Relaxed structures: C2/m NbSb2(20-1) on Fd-3m ZrMo2(110)

3 cells of NbSb2(20-1) on 2 of ZrMo2(110), with [1-32] along [1-1-2]; the film is strained by +3.9% and −2.2% in the plane and −0.1% along its normal. The learned potential PET-MAD placed the film on the substrate, for up to three pairs of terminations. DFT then relaxed up to 6 Å on each side of the interface, with the rest of the substrate held and the rest of the film rigid, and the same atoms of each slab alone.

The interface (40 Mo, 18 Nb, 36 Sb and 20 Zr atoms), relaxed in r2SCAN+rVV10:
114
Lattice="5.3648 7.587 0 -5.3648 7.587 0 0 0 40.32" pbc="T T F"
Mo 0.011 6.656 6.799
Mo -2.67 10.408 6.806
Mo 2.695 10.408 6.806
Mo 0.011 14.243 6.799
Mo -4.016 8.531 7.884
Mo -1.334 8.532 7.886
Mo 1.349 8.531 7.884
Mo 4.03 8.532 7.886
Zr 0.006 3.804 7.973
Zr -2.676 5.68 7.97
Zr 2.689 5.68 7.97
Zr 0.006 11.391 7.973
Mo 0.005 6.621 9.245
Mo -2.677 10.449 9.243
Mo 2.687 10.449 9.243
Mo 0.005 14.208 9.245
Zr 0.002 1.896 10.558
Mo -1.338 4.742 10.582
Mo 1.344 4.742 10.583
Zr -2.681 7.591 10.556
Zr 2.684 7.591 10.556
Zr 0.002 9.483 10.558
Mo -1.338 12.329 10.582
Mo 1.344 12.329 10.583
Mo 0 6.639 11.898
Mo -2.682 10.432 11.898
Mo 2.682 10.432 11.898
Mo 0 14.226 11.898
Zr 0 3.793 13.239
Zr -2.682 5.69 13.239
Zr 2.682 5.69 13.239
Mo -4.024 8.535 13.239
Mo -1.341 8.535 13.239
Mo 1.341 8.535 13.239
Mo 4.024 8.535 13.239
Zr 0 11.38 13.239
Mo 0.005 6.646 14.584
Mo -2.683 10.434 14.556
Mo 2.682 10.414 14.571
Mo -0.006 14.233 14.584
Zr -0.034 1.872 15.925
Mo 1.318 4.728 15.898
Mo -1.36 4.774 15.888
Zr -2.683 7.65 15.935
Zr 0.031 9.459 15.925
Mo -1.32 12.315 15.899
Mo 1.358 12.361 15.888
Zr 2.681 7.545 15.963
Mo -2.684 10.395 17.213
Mo -0.013 6.671 17.326
Mo 2.681 10.363 17.285
Mo 0.009 14.258 17.326
Zr -0.216 3.853 18.368
Zr 2.68 5.447 18.431
Zr -2.685 5.816 18.434
Zr 0.212 11.44 18.369
Mo 1.377 8.408 18.649
Mo 3.984 8.407 18.649
Mo -4.022 8.728 18.683
Mo -1.347 8.727 18.683
Sb 2.68 10.722 20.227
Sb -0.6 6.566 20.31
Sb 0.594 14.153 20.31
Sb 1.143 3.234 20.641
Sb -1.15 10.821 20.64
Sb 2.679 6.89 20.817
Nb -2.685 8.522 21.33
Nb -0.797 1.231 21.448
Nb 0.792 8.819 21.448
Nb -0.875 4.198 22.454
Nb 0.87 11.785 22.454
Nb 2.68 4.301 22.649
Sb -2.685 6.302 23.062
Sb 0.809 6.403 23.155
Sb -0.814 13.99 23.155
Sb 2.679 9.749 23.495
Sb 0.921 2.114 23.561
Sb -0.927 9.701 23.561
Sb -0.897 4.005 25.508
Sb 2.679 4.005 25.508
Sb 0.891 11.592 25.508
Sb -2.682 7.284 25.83
Sb 0.894 7.284 25.83
Sb 4.471 7.284 25.83
Nb 0.89 1.859 26.459
Nb -0.898 9.446 26.459
Nb 2.678 9.446 26.459
Nb -2.684 4.924 27.606
Nb 0.893 4.924 27.606
Nb -0.896 12.511 27.606
Sb -4.473 7.084 28.242
Sb -0.896 7.084 28.242
Sb 2.68 7.084 28.242
Sb -0.898 2.779 28.56
Sb -2.686 10.366 28.56
Sb 0.89 10.366 28.56
Sb -2.688 4.728 30.523
Sb 0.888 4.728 30.523
Sb -0.9 12.315 30.523
Sb -4.472 8.039 30.929
Sb -0.896 8.039 30.929
Sb 2.681 8.039 30.929
Nb -0.898 2.596 31.483
Nb -2.686 10.183 31.483
Nb 0.89 10.183 31.483
Nb -0.902 5.658 32.525
Nb 2.674 5.658 32.525
Nb 0.886 13.245 32.525
Sb -2.684 7.785 33.383
Sb 0.893 7.785 33.383
Sb 4.469 7.785 33.383
Sb 0.884 3.621 33.613
Sb -0.904 11.208 33.613
Sb 2.672 11.208 33.613

The strained slab of C2/m NbSb2(20-1) alone (18 Nb and 36 Sb atoms), relaxed in r2SCAN+rVV10:
54
Lattice="5.3648 7.587 0 -5.3648 7.587 0 0 0 26.88" pbc="T T F"
Sb 0.893 3.112 6.896
Sb -0.896 10.699 6.896
Sb 2.681 10.699 6.897
Sb -4.472 6.573 7.034
Sb -0.895 6.573 7.034
Sb 2.681 6.573 7.034
Nb -2.684 8.668 7.895
Nb 0.893 8.668 7.895
Nb 4.469 8.668 7.895
Nb -0.896 4.13 8.951
Nb 2.681 4.13 8.952
Nb 0.893 11.717 8.951
Sb -2.684 6.277 9.48
Sb 0.893 6.277 9.48
Sb -0.895 13.863 9.48
Sb 0.893 2.026 9.941
Sb -0.896 9.613 9.941
Sb 2.681 9.612 9.941
Sb -0.895 3.941 11.916
Sb 2.681 3.941 11.916
Sb 0.893 11.528 11.916
Sb -2.68 7.22 12.238
Sb 0.896 7.22 12.238
Sb 4.473 7.22 12.238
Nb 0.892 1.795 12.867
Nb -0.896 9.382 12.867
Nb 2.68 9.382 12.867
Nb -2.682 4.861 14.014
Nb 0.895 4.861 14.014
Nb -0.894 12.448 14.014
Sb -4.471 7.02 14.649
Sb -0.894 7.02 14.649
Sb 2.682 7.02 14.649
Sb -0.896 2.716 14.967
Sb -2.684 10.303 14.967
Sb 0.892 10.303 14.967
Sb -2.686 4.664 16.93
Sb 0.89 4.664 16.93
Sb -0.898 12.251 16.93
Sb -4.47 7.975 17.336
Sb -0.894 7.975 17.336
Sb 2.683 7.975 17.336
Nb -0.896 2.532 17.89
Nb -2.684 10.119 17.89
Nb 0.892 10.119 17.89
Nb -0.9 5.594 18.932
Nb 2.676 5.594 18.932
Nb 0.888 13.181 18.932
Sb -2.682 7.722 19.79
Sb 0.895 7.722 19.79
Sb 4.471 7.722 19.79
Sb 0.886 3.557 20.02
Sb -0.902 11.144 20.02
Sb 2.674 11.144 20.02

The interface (40 Mo, 18 Nb, 36 Sb and 20 Zr atoms), relaxed in r2SCAN+rVV10:
114
Lattice="5.3648 7.587 0 -5.3648 7.587 0 0 0 40.32" pbc="T T F"
Zr 0.007 1.972 7.009
Mo 1.361 4.738 7.03
Mo -1.319 4.755 7.046
Zr -2.677 7.522 7.009
Zr 2.688 7.522 7.009
Zr 0.007 9.559 7.009
Mo -1.319 12.342 7.046
Mo 1.361 12.325 7.03
Mo 0.008 6.629 8.121
Mo -2.676 10.454 8.114
Mo 2.689 10.454 8.114
Mo 0.008 14.216 8.121
Mo -4.023 8.534 9.494
Mo -1.34 8.541 9.494
Mo 1.342 8.534 9.494
Mo 4.025 8.541 9.494
Zr 0.003 3.812 9.556
Zr -2.681 5.678 9.555
Zr 2.684 5.678 9.555
Zr 0.003 11.399 9.556
Mo 0.001 6.649 10.87
Mo -2.683 10.421 10.867
Mo 2.682 10.421 10.867
Mo 0.001 14.236 10.87
Zr 0 1.897 12.194
Mo -1.341 4.742 12.194
Mo 1.341 4.742 12.194
Zr -2.682 7.587 12.194
Zr 2.682 7.587 12.194
Zr 0 9.484 12.194
Mo -1.341 12.329 12.194
Mo 1.341 12.329 12.194
Mo 0 6.639 13.535
Mo -2.682 10.432 13.535
Mo 2.682 10.432 13.535
Mo 0 14.226 13.535
Zr -0.007 11.394 14.825
Zr 0.008 3.8 14.919
Zr -2.667 5.702 14.868
Zr 2.667 5.694 14.891
Mo -1.339 8.535 14.857
Mo 1.344 8.523 14.869
Mo -4.016 8.558 14.898
Mo 4.024 8.55 14.894
Mo 0.005 6.649 16.24
Mo -2.679 10.424 16.246
Mo 2.689 10.428 16.195
Mo 0.008 14.268 16.172
Zr 0.038 9.516 17.38
Mo -1.317 4.798 17.545
Mo -1.347 12.324 17.463
Mo 1.326 12.349 17.46
Zr 0.024 1.942 17.621
Zr -2.683 7.532 17.567
Zr 2.652 7.566 17.585
Mo 1.363 4.794 17.697
Mo -0.031 14.242 18.729
Mo -2.253 10.228 18.791
Mo 2.564 10.54 18.769
Mo -0.153 6.88 18.977
Sb -0.189 4.299 20.071
Sb 3.399 4.93 20.214
Sb 3.52 8.571 20.279
Sb -3.837 8.67 20.267
Sb 0.023 9.278 20.251
Sb 1.683 12.533 20.333
Nb 1.491 6.797 21.125
Nb -1.799 6.881 21.144
Nb -0.13 14.353 21.478
Nb -1.96 9.889 22.246
Nb -0.164 2.271 22.279
Nb 1.731 9.894 22.32
Sb 1.595 4.454 22.842
Sb -1.852 4.5 22.863
Sb -0.138 11.956 22.927
Sb -0.129 7.847 23.301
Sb -3.682 7.82 23.36
Sb 3.404 7.791 23.368
Sb -0.132 2.097 25.283
Sb -1.92 9.684 25.283
Sb 1.656 9.684 25.283
Sb -1.917 5.376 25.605
Sb 1.66 5.376 25.605
Sb -0.129 12.963 25.605
Nb -3.709 7.537 26.235
Nb -0.133 7.537 26.235
Nb 3.444 7.537 26.235
Nb -1.918 3.016 27.381
Nb 1.658 3.016 27.381
Nb -0.13 10.603 27.381
Sb -0.131 5.175 28.017
Sb 3.446 5.175 28.017
Sb 1.658 12.762 28.017
Sb -0.133 0.871 28.335
Sb -1.921 8.458 28.335
Sb 1.656 8.458 28.335
Sb -1.923 2.819 30.298
Sb 1.654 2.819 30.298
Sb -0.134 10.406 30.298
Sb -3.707 6.13 30.704
Sb -0.13 6.13 30.704
Sb 3.446 6.13 30.704
Nb -0.133 0.687 31.258
Nb -1.921 8.274 31.258
Nb 1.656 8.274 31.258
Nb -0.137 3.75 32.3
Nb -1.925 11.337 32.3
Nb 1.651 11.337 32.3
Sb -1.918 5.877 33.158
Sb 1.658 5.877 33.158
Sb -0.13 13.464 33.158
Sb -3.715 9.299 33.388
Sb -0.139 9.299 33.388
Sb 3.438 9.299 33.388

The interface (40 Mo, 18 Nb, 36 Sb and 20 Zr atoms), relaxed in r2SCAN+rVV10:
114
Lattice="5.3648 7.587 0 -5.3648 7.587 0 0 0 40.32" pbc="T T F"
Mo -2.677 10.22 6.559
Mo 2.688 10.22 6.559
Zr 0.003 3.604 7.617
Zr -2.676 5.555 7.616
Zr 2.689 5.555 7.616
Mo -4.06 8.378 7.584
Mo -1.289 8.38 7.582
Mo 1.305 8.378 7.584
Mo 4.075 8.38 7.582
Zr 0.004 11.191 7.617
Mo 0.009 6.591 8.74
Mo 0.009 14.178 8.74
Mo -2.678 10.372 8.946
Mo 2.687 10.372 8.946
Zr 0.001 1.856 10.224
Mo -1.322 4.749 10.2
Mo 1.329 4.748 10.2
Zr -2.68 7.565 10.179
Zr 2.685 7.565 10.179
Zr 0.001 9.443 10.224
Mo -1.322 12.336 10.2
Mo 1.329 12.335 10.2
Mo 0 6.625 11.547
Mo 0 14.211 11.547
Mo -2.681 10.448 11.551
Mo 2.683 10.448 11.551
Zr 0 3.793 12.868
Zr -2.682 5.69 12.868
Zr 2.682 5.69 12.868
Mo -4.024 8.535 12.868
Mo -1.341 8.535 12.868
Mo 1.341 8.535 12.868
Mo 4.024 8.535 12.868
Zr 0 11.38 12.868
Mo 0 6.627 14.201
Mo -2.679 10.424 14.218
Mo 2.678 10.424 14.218
Mo -0.001 14.215 14.188
Zr 0 1.921 15.529
Zr -2.69 7.566 15.548
Zr 2.688 7.566 15.548
Mo -1.339 4.765 15.572
Mo 1.337 4.766 15.571
Zr -0.001 9.415 15.574
Mo -1.334 12.308 15.555
Mo 1.331 12.309 15.555
Mo -0.002 6.662 16.929
Mo -2.691 10.402 16.852
Mo 2.688 10.402 16.851
Mo 0 14.23 16.856
Mo -4.118 8.478 18.122
Mo 4.116 8.478 18.121
Zr -0.002 3.826 18.221
Zr -2.823 5.686 18.175
Zr 2.821 5.687 18.173
Zr -0.002 11.107 18.184
Mo -1.343 8.368 18.308
Mo 1.338 8.367 18.305
Mo -2.848 10.382 19.341
Mo 2.842 10.38 19.34
Sb -3.485 7.94 20.698
Sb 3.488 7.942 20.699
Sb 0.001 12.426 20.721
Sb -1.691 4.912 20.786
Sb 1.692 4.915 20.787
Sb 0 8.113 20.784
Nb 0.001 2.552 21.382
Nb -1.731 10.252 21.681
Nb 1.731 10.252 21.683
Nb 0 5.719 22.819
Nb -3.568 5.751 22.776
Nb 3.57 5.751 22.777
Sb 0.001 0.333 23.294
Sb -1.778 7.892 23.357
Sb 1.779 7.892 23.357
Sb -1.779 3.601 23.722
Sb 1.78 3.601 23.722
Sb 0 11.266 23.774
Sb -3.576 5.516 25.727
Sb 0.001 5.516 25.727
Sb 3.577 5.516 25.727
Sb 0.004 1.208 26.049
Sb -1.784 8.795 26.049
Sb 1.792 8.795 26.049
Nb -1.788 3.369 26.678
Nb 1.788 3.369 26.678
Nb 0 10.956 26.678
Nb -1.786 6.435 27.825
Nb 1.791 6.435 27.825
Nb 0.002 14.022 27.825
Sb -3.575 8.594 28.461
Sb 0.002 8.595 28.461
Sb 3.578 8.595 28.461
Sb 0 4.29 28.779
Sb -1.788 11.877 28.779
Sb 1.788 11.877 28.779
Sb -1.79 6.238 30.742
Sb 1.786 6.239 30.742
Sb -0.002 13.825 30.742
Sb -3.574 9.55 31.148
Sb 0.002 9.55 31.148
Sb 3.579 9.55 31.148
Nb 0 4.107 31.702
Nb -1.788 11.694 31.702
Nb 1.788 11.694 31.702
Nb -3.581 7.169 32.743
Nb -0.004 7.169 32.743
Nb 3.572 7.169 32.743
Sb 0.002 1.709 33.601
Sb -1.786 9.296 33.601
Sb 1.791 9.296 33.601
Sb -1.794 5.131 33.832
Sb 1.782 5.131 33.832
Sb -0.006 12.718 33.832
